Relaxed structures: Fm-3m CaF2(111) on I41/amd LuPO4(100)

6 cells of CaF2(111) on 2 of LuPO4(100), with [1-21] along [010]; the film is strained by +2.7% and +0.9% in the plane and −1.8% along its normal. The learned potential PET-MAD placed the film on the substrate, for up to three pairs of terminations. DFT then relaxed up to 6 Å on each side of the interface, with the rest of the substrate held and the rest of the film rigid, and the same atoms of each slab alone.

The interface (36 Ca, 72 F, 24 Lu, 96 O and 24 P atoms), relaxed in r2SCAN+rVV10:
252
Lattice="0 6.7079 0 -11.8254 0 0 0 0 51.2" pbc="T T F"
O -6.38 0.002 6.838
O -0.467 0.002 6.838
O -6.926 3.353 6.839
O -1.014 3.353 6.839
O -8.406 1.177 7.944
O -2.493 1.177 7.944
O -10.811 2.176 7.942
O -4.899 2.176 7.942
P -11.821 3.354 7.949
P -5.908 3.354 7.949
O -10.811 4.531 7.94
O -4.898 4.531 7.94
O -8.406 5.53 7.941
O -2.493 5.53 7.941
P -7.396 0 7.95
P -1.483 0 7.95
Lu -10.427 0.001 8.091
Lu -4.514 0.001 8.091
Lu -8.789 3.356 8.093
Lu -2.876 3.356 8.093
O -6.792 3.354 9.242
O -0.879 3.354 9.242
O -6.51 6.707 9.241
O -0.597 6.707 9.241
O -9.369 3.355 10.227
O -3.456 3.355 10.227
O -9.85 6.706 10.228
O -3.937 6.706 10.228
P -8.885 0 11.425
Lu -5.936 0.003 11.405
P -2.972 0 11.425
Lu -0.023 0.003 11.405
O -7.927 1.197 11.424
O -2.014 1.197 11.424
O -11.291 2.158 11.424
O -5.379 2.158 11.424
P -10.332 3.355 11.426
Lu -7.365 3.357 11.405
P -4.419 3.355 11.426
Lu -1.453 3.357 11.405
O -11.291 4.551 11.426
O -5.379 4.551 11.426
O -7.926 5.511 11.425
O -2.013 5.511 11.425
O -9.832 0 12.631
O -3.919 0 12.631
O -9.385 3.354 12.631
O -3.472 3.354 12.631
O -6.428 0 13.594
O -0.516 0 13.594
O -6.875 3.354 13.594
O -0.963 3.354 13.594
Lu -10.347 0 14.79
P -7.391 0 14.79
Lu -4.435 0 14.79
P -1.478 0 14.79
O -8.353 1.196 14.79
O -2.441 1.196 14.79
O -10.863 2.158 14.79
O -4.95 2.158 14.79
Lu -8.869 3.354 14.79
P -5.913 3.354 14.79
Lu -2.956 3.354 14.79
P 0 3.354 14.79
O -10.863 4.55 14.79
O -4.95 4.55 14.79
O -8.353 5.512 14.79
O -2.441 5.512 14.79
O -6.428 0 15.985
O -0.516 0 15.985
O -6.875 3.354 15.985
O -0.963 3.354 15.985
O -9.832 0 16.948
O -3.919 0 16.948
O -9.385 3.354 16.948
O -3.472 3.354 16.948
P -8.869 0 18.143
Lu -5.913 0 18.143
P -2.956 0 18.143
Lu 0 0 18.143
O -7.907 1.196 18.143
O -1.994 1.196 18.143
O -11.31 2.158 18.143
O -5.397 2.158 18.143
P -10.347 3.354 18.143
Lu -7.391 3.354 18.143
P -4.435 3.354 18.143
Lu -1.478 3.354 18.143
O -11.31 4.55 18.143
O -5.397 4.55 18.143
O -7.907 5.512 18.143
O -1.994 5.512 18.143
O -9.832 0 19.339
O -3.919 0 19.339
O -9.385 3.354 19.339
O -3.472 3.354 19.339
O -6.428 0 20.302
O -0.516 0 20.302
O -6.875 3.354 20.302
O -0.963 3.354 20.302
Lu -10.343 0.005 21.51
P -7.384 0.005 21.507
Lu -4.424 0.001 21.513
P -1.475 0.002 21.506
O -8.353 1.202 21.507
O -2.445 1.197 21.504
O -10.857 2.163 21.505
O -4.941 2.159 21.501
Lu -8.874 3.36 21.495
P -5.906 3.356 21.49
Lu -2.958 3.355 21.505
P -0.001 3.358 21.5
O -10.86 4.555 21.5
O -4.94 4.552 21.497
O -8.356 5.518 21.514
O -2.442 5.512 21.507
O -6.41 0.006 22.698
O -0.513 0.005 22.705
O -6.883 3.361 22.675
O -0.973 3.357 22.693
O -9.812 0.036 23.681
O -3.476 3.35 23.688
O -9.414 3.384 23.673
O -3.879 6.699 23.694
O -5.438 2.162 24.846
Lu -7.433 3.369 24.781
Lu -1.524 3.363 24.842
O -11.358 4.574 24.849
O -5.404 4.565 24.835
O -7.876 5.525 24.85
Lu -11.769 0.026 24.879
P -8.843 0.019 24.884
Lu -5.884 0.005 24.873
P -2.949 0.006 24.925
O -7.867 1.213 24.878
O -1.983 1.207 24.932
O -11.341 2.179 24.859
P -10.382 3.385 24.877
P -4.458 3.351 24.888
O -1.964 5.525 24.977
O -3.914 0.022 26.114
O -3.557 3.338 26.121
O -9.488 3.371 26.115
O -9.736 6.69 26.115
F -6.938 3.52 26.773
F -0.324 0.181 26.936
F -0.99 3.304 26.907
F -6.469 6.626 26.987
Ca -8.523 5.122 27.989
Ca -2.702 1.981 28.07
Ca -10.512 2.077 28.074
Ca -0.969 5.183 28.198
Ca -4.592 5.615 28.17
Ca -6.874 1.921 28.275
F -10.746 4.45 28.628
F -2.607 6.571 28.591
F -8.716 0.595 28.666
F -4.812 1.214 28.751
F -8.65 3.088 28.832
F -2.933 4.088 28.805
F -6.422 4.539 28.937
F -0.681 1.739 28.994
F -10.518 2.041 30.445
F -8.651 5.392 30.394
F -0.761 5.429 30.392
F -6.692 2.016 30.487
F -2.8 2.078 30.493
F -4.621 5.547 30.454
Ca -10.563 4.282 31.135
Ca -8.669 0.92 31.18
Ca -4.675 0.992 31.207
Ca -0.781 1 31.162
Ca -6.702 4.319 31.184
Ca -2.754 4.322 31.195
F -4.729 3.243 31.927
F -0.744 3.217 31.909
F -10.624 6.522 31.914
F -6.682 6.531 31.931
F -8.631 3.194 31.958
F -2.693 6.553 31.96
F -8.641 0.948 33.498
F -4.7 0.948 33.498
F -0.758 0.948 33.498
F -10.612 4.302 33.498
F -6.67 4.302 33.498
F -2.729 4.302 33.498
Ca -8.642 3.187 34.249
Ca -4.7 3.187 34.249
Ca -0.758 3.187 34.249
Ca -10.613 6.541 34.249
Ca -6.671 6.541 34.249
Ca -2.729 6.541 34.249
F -10.612 2.073 35.001
F -6.67 2.073 35.001
F -2.729 2.073 35.001
F -8.641 5.426 35.001
F -4.7 5.426 35.001
F -0.758 5.426 35.001
F -8.641 3.184 36.576
F -4.7 3.184 36.576
F -0.758 3.184 36.576
F -10.612 6.538 36.576
F -6.67 6.538 36.576
F -2.729 6.538 36.576
Ca -10.613 2.069 37.328
Ca -6.671 2.069 37.328
Ca -2.729 2.069 37.328
Ca -8.642 5.423 37.328
Ca -4.7 5.423 37.328
Ca -0.758 5.423 37.328
F -8.641 0.955 38.08
F -4.7 0.955 38.08
F -0.758 0.955 38.08
F -10.612 4.309 38.08
F -6.67 4.309 38.08
F -2.729 4.309 38.08
F -10.611 2.054 39.656
F -6.67 2.054 39.656
F -2.728 2.054 39.656
F -8.64 5.408 39.656
F -4.699 5.408 39.656
F -0.757 5.408 39.656
Ca -8.644 0.938 40.411
Ca -4.702 0.938 40.411
Ca -0.76 0.938 40.411
Ca -10.614 4.292 40.411
Ca -6.673 4.292 40.411
Ca -2.731 4.292 40.411
F -8.639 3.176 41.168
F -4.697 3.176 41.168
F -0.755 3.176 41.168
F -10.61 6.53 41.168
F -6.668 6.53 41.168
F -2.726 6.53 41.168
F -8.636 0.918 42.713
F -4.695 0.918 42.713
F -0.753 0.918 42.713
F -10.607 4.272 42.713
F -6.666 4.272 42.713
F -2.724 4.272 42.713
Ca -8.639 3.157 43.478
Ca -4.697 3.157 43.478
Ca -0.755 3.157 43.478
Ca -10.61 6.51 43.478
Ca -6.668 6.51 43.478
Ca -2.726 6.51 43.478
F -10.606 2.037 44.253
F -6.665 2.037 44.253
F -2.723 2.037 44.253
F -8.636 5.391 44.253
F -4.694 5.391 44.253
F -0.752 5.391 44.253

The strained slab of Fm-3m CaF2(111) alone (36 Ca and 72 F atoms), relaxed in r2SCAN+rVV10:
108
Lattice="0 6.7079 0 -11.8254 0 0 0 0 30.24" pbc="T T F"
F -8.644 3.265 6.681
F -4.701 3.265 6.679
F -0.761 3.265 6.679
F -10.614 6.619 6.68
F -6.672 6.619 6.68
F -2.73 6.619 6.681
Ca -10.614 2.142 7.439
Ca -6.672 2.142 7.439
Ca -2.731 2.142 7.439
Ca -8.644 5.496 7.439
Ca -4.702 5.495 7.439
Ca -0.76 5.496 7.439
F -8.644 1.029 8.199
F -4.701 1.027 8.199
F -0.76 1.028 8.199
F -10.614 4.381 8.199
F -6.673 4.381 8.199
F -2.731 4.382 8.199
F -10.615 2.127 9.745
F -6.674 2.127 9.745
F -2.731 2.127 9.745
F -8.645 5.481 9.745
F -4.703 5.481 9.745
F -0.761 5.481 9.745
Ca -8.645 1.01 10.505
Ca -4.703 1.01 10.505
Ca -0.762 1.01 10.505
Ca -10.616 4.365 10.505
Ca -6.674 4.364 10.505
Ca -2.732 4.364 10.505
F -8.645 3.249 11.257
F -4.703 3.248 11.257
F -0.761 3.249 11.257
F -10.616 6.602 11.257
F -6.674 6.602 11.257
F -2.732 6.602 11.257
F -8.646 0.994 12.83
F -4.704 0.994 12.83
F -0.763 0.994 12.83
F -10.617 4.348 12.83
F -6.675 4.348 12.83
F -2.734 4.348 12.83
Ca -8.647 3.233 13.581
Ca -4.705 3.233 13.581
Ca -0.763 3.233 13.581
Ca -10.617 6.587 13.581
Ca -6.676 6.587 13.581
Ca -2.734 6.587 13.581
F -10.617 2.118 14.333
F -6.675 2.118 14.333
F -2.734 2.118 14.333
F -8.646 5.472 14.333
F -4.704 5.472 14.333
F -0.763 5.472 14.333
F -8.646 3.23 15.908
F -4.704 3.23 15.908
F -0.763 3.23 15.908
F -10.617 6.584 15.908
F -6.675 6.584 15.908
F -2.734 6.584 15.908
Ca -10.617 2.115 16.66
Ca -6.676 2.115 16.66
Ca -2.734 2.115 16.66
Ca -8.647 5.469 16.66
Ca -4.705 5.469 16.66
Ca -0.763 5.469 16.66
F -8.646 1 17.411
F -4.704 1 17.411
F -0.763 1 17.411
F -10.617 4.354 17.411
F -6.675 4.354 17.411
F -2.734 4.354 17.411
F -10.616 2.1 18.988
F -6.674 2.1 18.988
F -2.732 2.1 18.988
F -8.645 5.454 18.988
F -4.704 5.454 18.988
F -0.762 5.454 18.988
Ca -8.649 0.984 19.743
Ca -4.707 0.984 19.743
Ca -0.765 0.984 19.743
Ca -10.619 4.338 19.743
Ca -6.678 4.338 19.743
Ca -2.736 4.338 19.743
F -8.644 3.222 20.5
F -4.702 3.222 20.5
F -0.76 3.222 20.5
F -10.615 6.576 20.5
F -6.673 6.576 20.5
F -2.731 6.576 20.5
F -8.641 0.964 22.045
F -4.7 0.964 22.045
F -0.758 0.964 22.045
F -10.612 4.318 22.045
F -6.671 4.318 22.045
F -2.729 4.318 22.045
Ca -8.644 3.202 22.81
Ca -4.702 3.202 22.81
Ca -0.76 3.202 22.81
Ca -10.615 6.556 22.81
Ca -6.673 6.556 22.81
Ca -2.731 6.556 22.81
F -10.611 2.082 23.585
F -6.67 2.082 23.585
F -2.728 2.082 23.585
F -8.64 5.436 23.585
F -4.699 5.436 23.585
F -0.757 5.436 23.585
